Relaxed crystal structures

Cu2ZnSnSeS3 (P1), relaxed in HSE06:
{"group": "P1", "cell": {"a": 5.525, "b": 5.518, "c": 6.763, "alpha": 114.22, "beta": 114.33, "gamma": 89.8}, "sites": [["Cu", "1a", 0, 0, 0], ["Cu", "1a", 0.2073, 0.7365, 0.4714], ["Zn", "1a", 0.4737, 0.5179, 0.9919], ["Sn", "1a", 0.7315, 0.2602, 0.4854], ["Se", "1a", 0.6002, 0.1197, 0.7452], ["S", "1a", 0.1106, 0.6424, 0.7398], ["S", "1a", 0.345, 0.3827, 0.2301], ["S", "1a", 0.8555, 0.8754, 0.2298]]}

SnSeS (P3m1), relaxed in HSE06:
{"group": "P3m1", "cell": {"a": 3.749, "c": 6.845}, "sites": [["Sn", "1a", 0, 0, 0], ["S", "1b", "1/3", "2/3", 0.2086], ["Se", "1c", "2/3", "1/3", 0.7697]]}

Zn2SnSe4 (I-4), relaxed in HSE06:
{"group": "I-4", "cell": {"a": 5.644, "c": 11.417}, "sites": [["Sn", "2a", 0, 0, 0], ["Zn", "2b", 0, 0, 0.5], ["Zn", "2c", 0, 0.5, 0.25], ["Se", "8g", 0.2669, 0.2422, 0.1342]]}

Zn2SnSe4 (I-42m), relaxed in HSE06:
{"group": "I-42m", "cell": {"a": 5.724, "c": 11.213}, "sites": [["Sn", "2a", 0, 0, 0], ["Zn", "4d", 0, 0.5, 0.25], ["Se", "8i", 0.2645, 0.2645, 0.1225]]}

Zn2SnSe4 (P-42m), relaxed in HSE06:
{"group": "P-42m", "cell": {"a": 5.706, "c": 5.571}, "sites": [["Sn", "1a", 0, 0, 0], ["Zn", "2f", 0.5, 0, 0.5], ["Se", "4n", 0.2682, 0.2682, 0.2413]]}

Zn2SnSeS3 (Cm), relaxed in HSE06:
{"group": "Cm", "cell": {"a": 7.759, "b": 7.864, "c": 5.38, "beta": 91.11}, "sites": [["Zn", "4b", 0, 0.2455, 0], ["Sn", "2a", 0.2497, 0, 0.505], ["Se", "2a", 0.5284, 0, 0.2693], ["S", "2a", 0.9883, 0, 0.2533], ["S", "4b", 0.2468, 0.2569, 0.7507]]}

SnSe2 (I-42d), relaxed in HSE06:
{"group": "I-42d", "cell": {"a": 6.252, "c": 10.317}, "sites": [["Sn", "4a", 0, 0, 0], ["Se", "8d", 0.2452, 0.25, 0.125]]}
